Relaxed structures from a DFT study of the Σ3 (552)/(112)[1-10] asymmetric tilt grain boundary in CsCl-type RhAl

They can include metastable forms and reference structures, such as a clean host or a free molecule. Learned potentials proposed many of the starting structures, and made any amorphous part.

One form of the boundary (126 Al and 126 Rh atoms), relaxed in r2SCAN:
252
Lattice="8.4246 0 0 0 15.477 0 4.216 1.0317 26.494" pbc="T T T"
Al 0 0 0
Al 4.212 0 0
Rh 0 7.738 0
Rh 4.212 7.738 0
Al 2.107 6.305 0.414
Al 6.319 6.294 0.444
Rh 2.105 14.053 0.362
Rh 6.318 14.054 0.367
Rh 8.43 4.865 0.848
Al 4.21 12.628 0.779
Al 8.425 12.641 0.768
Rh 4.209 4.865 0.851
Rh 2.108 11.194 1.14
Rh 6.314 11.196 1.15
Al 2.101 3.415 1.272
Al 6.325 3.418 1.292
Rh 4.216 2.003 1.627
Al 4.209 9.776 1.578
Al 8.426 9.779 1.578
Rh 8.421 1.997 1.654
Rh 2.105 8.33 1.984
Rh 6.319 8.324 2.008
Al 2.093 0.551 2.074
Al 6.332 0.57 2.096
Rh 4.213 14.622 2.404
Rh 8.421 14.625 2.418
Al 4.217 6.875 2.453
Al 8.421 6.871 2.453
Rh 2.106 5.454 2.823
Al 2.093 13.239 2.779
Al 6.328 13.244 2.786
Rh 6.32 5.437 2.858
Rh 8.426 11.758 3.136
Rh 4.206 11.778 3.154
Al 4.229 3.992 3.309
Al 8.411 3.986 3.305
Rh 2.097 2.548 3.643
Al 2.103 10.359 3.605
Al 6.319 10.365 3.589
Rh 6.328 2.572 3.698
Al 4.214 1.173 4.007
Rh 4.203 8.917 3.973
Rh 8.433 8.907 3.973
Al 8.411 1.117 4.222
Al 6.32 7.445 4.449
Al 2.106 7.474 4.432
Rh 2.064 15.201 4.465
Rh 6.345 15.191 4.476
Rh 4.175 6.049 4.852
Rh 8.466 6.037 4.854
Al 2.121 4.545 5.144
Rh 2.082 12.4 5.079
Rh 6.338 12.399 5.077
Al 4.208 13.789 5.146
Al 6.31 4.547 5.424
Al 8.421 13.933 5.521
Al 4.202 11.018 5.631
Al 8.431 11.016 5.622
Rh 4.237 3.198 5.69
Rh 8.407 3.172 5.69
Rh 2.105 9.514 5.996
Rh 6.318 9.58 5.951
Rh 4.215 0.476 6.274
Al 4.286 8.1 6.293
Al 8.351 8.1 6.292
Al 1.904 1.453 6.618
Al 6.456 1.609 6.669
Rh 6.322 6.614 6.809
Al 2.104 6.44 7.219
Rh 2.087 14.244 7.231
Rh 6.319 14.234 7.223
Rh 2.092 3.892 7.414
Al 2.111 11.686 7.376
Al 6.314 11.682 7.377
Al 4.488 4.777 7.861
Al 8.128 4.769 7.852
Al 8.413 15.132 8.262
Rh 4.22 2.22 8.401
Rh 8.421 2.183 8.372
Al 4.215 9.88 8.357
Al 8.425 9.888 8.359
Rh 8.424 12.481 8.438
Rh 4.182 7.282 8.519
Rh 8.46 7.28 8.517
Rh 4.212 12.454 8.489
Al 4.211 15.05 8.479
Al 6.322 8.187 9.444
Al 6.31 3.065 9.457
Rh 2.098 0.477 9.615
Rh 6.327 0.49 9.59
Rh 6.322 5.591 9.576
Al 2.108 8.219 9.567
Al 2.093 13.41 9.617
Al 6.333 13.409 9.618
Al 2.121 3.029 9.653
Rh 2.111 5.627 9.658
Rh 2.102 10.781 9.666
Rh 6.325 10.764 9.666
Al 4.225 1.362 10.772
Al 8.415 1.354 10.768
Rh 4.225 3.923 10.818
Rh 8.417 3.916 10.799
Al 4.21 6.465 10.836
Al 8.432 6.464 10.831
Rh 4.215 9.091 10.831
Rh 8.426 9.088 10.83
Al 4.219 11.672 10.842
Al 8.421 11.683 10.822
Rh 8.421 14.26 10.841
Rh 4.218 14.252 10.872
Rh 2.107 2.208 12.036
Rh 6.32 2.211 12.009
Al 2.109 4.789 12.008
Al 6.321 4.794 11.974
Rh 2.108 7.385 12.05
Rh 6.321 7.386 12.019
Al 2.106 9.957 12.047
Al 2.103 15.133 12.015
Al 6.325 15.137 12.023
Al 6.321 9.954 12.055
Rh 2.109 12.559 12.069
Rh 6.319 12.557 12.08
Rh 4.212 0.515 13.249
Rh 8.429 0.517 13.245
Al 4.221 3.087 13.216
Al 8.419 3.093 13.194
Rh 4.218 5.67 13.247
Rh 8.424 5.672 13.24
Al 4.219 8.253 13.248
Al 8.421 8.256 13.246
Rh 8.423 10.838 13.247
Rh 4.217 10.837 13.254
Al 4.221 13.416 13.3
Al 8.419 13.421 13.278
Rh 10.532 3.95 14.425
Rh 6.321 3.952 14.414
Al 6.319 6.555 14.439
Al 10.534 6.552 14.447
Rh 10.533 9.123 14.444
Al 6.316 1.372 14.471
Al 10.538 1.375 14.479
Rh 6.32 9.122 14.475
Al 6.319 11.714 14.52
Al 10.531 11.719 14.486
Rh 6.32 14.298 14.485
Rh 10.533 14.301 14.458
Rh 8.422 2.257 15.622
Rh 4.219 2.249 15.653
Al 4.22 4.826 15.672
Al 8.421 4.836 15.652
Rh 4.215 7.42 15.664
Rh 8.426 7.418 15.663
Al 4.209 10.045 15.663
Al 8.43 10.043 15.658
Rh 4.224 12.592 15.695
Rh 8.415 12.585 15.676
Al 8.416 15.147 15.722
Al 4.226 15.155 15.726
Rh 6.315 5.745 16.828
Rh 10.538 5.727 16.828
Rh 10.53 10.882 16.836
Al 10.52 13.479 16.841
Al 6.307 3.1 16.876
Al 10.548 3.099 16.877
Al 10.533 8.29 16.927
Rh 6.319 10.918 16.918
Rh 6.313 16.018 16.904
Rh 10.542 16.032 16.879
Al 6.331 13.444 17.037
Al 6.319 8.322 17.05
Al 8.43 1.459 18.015
Rh 8.428 4.055 18.005
Rh 4.18 9.229 17.977
Rh 8.459 9.227 17.975
Rh 4.216 4.028 18.056
Al 4.215 6.621 18.135
Al 8.426 6.629 18.137
Rh 4.22 14.326 18.122
Rh 8.421 14.288 18.093
Al 4.227 1.376 18.232
Al 4.513 11.739 18.642
Al 8.153 11.731 18.633
Al 6.327 4.827 19.117
Al 10.53 4.823 19.118
Rh 10.548 12.617 19.08
Rh 6.321 2.275 19.271
Rh 10.554 2.265 19.263
Al 10.536 10.069 19.275
Rh 6.319 9.895 19.685
Al 6.185 14.899 19.825
Al 10.736 15.056 19.876
Al 4.29 8.408 20.202
Al 8.355 8.408 20.201
Rh 8.426 16.033 20.22
Rh 6.323 6.929 20.543
Rh 10.535 6.994 20.498
Rh 4.233 13.337 20.804
Rh 8.403 13.31 20.804
Al 4.21 5.493 20.872
Al 8.438 5.491 20.863
Al 4.22 2.576 20.973
Al 6.331 11.962 21.07
Al 8.432 2.719 21.348
Al 10.519 11.963 21.35
Rh 6.303 4.109 21.417
Rh 10.558 4.108 21.415
Rh 4.175 10.471 21.64
Rh 8.466 10.46 21.642
Rh 6.296 1.318 22.018
Rh 10.577 1.307 22.029
Al 6.321 9.063 22.045
Al 10.535 9.034 22.062
Al 4.229 15.392 22.272
Rh 4.208 7.602 22.521
Rh 8.438 7.592 22.521
Al 8.426 15.336 22.488
Rh 6.312 13.937 22.796
Al 6.322 6.144 22.905
Al 10.537 6.149 22.889
Rh 10.543 13.961 22.851
Al 4.23 12.523 23.189
Al 8.412 12.517 23.185
Rh 8.434 4.731 23.34
Rh 4.214 4.751 23.358
Rh 6.321 11.071 23.636
Al 6.313 3.264 23.708
Al 10.547 3.269 23.715
Rh 10.534 11.055 23.671
Al 4.22 9.638 24.041
Al 8.424 9.634 24.041
Rh 4.219 1.884 24.076
Rh 8.428 1.887 24.09
Al 6.309 15.939 24.398
Al 10.548 15.958 24.42
Rh 6.322 8.184 24.486
Rh 10.535 8.179 24.51
Rh 4.219 14.512 24.84
Al 4.214 6.73 24.916
Al 8.431 6.733 24.916
Rh 8.424 14.505 24.867
Al 6.315 13.091 25.202
Al 10.539 13.093 25.222
Rh 6.326 5.312 25.344
Rh 10.532 5.315 25.354
Rh 4.21 11.644 25.646
Rh 8.432 11.644 25.643
Al 4.215 3.867 25.726
Al 8.431 3.881 25.715
Rh 6.322 2.454 26.127
Rh 10.536 2.456 26.132
Al 6.322 10.214 26.05
Al 10.534 10.204 26.08
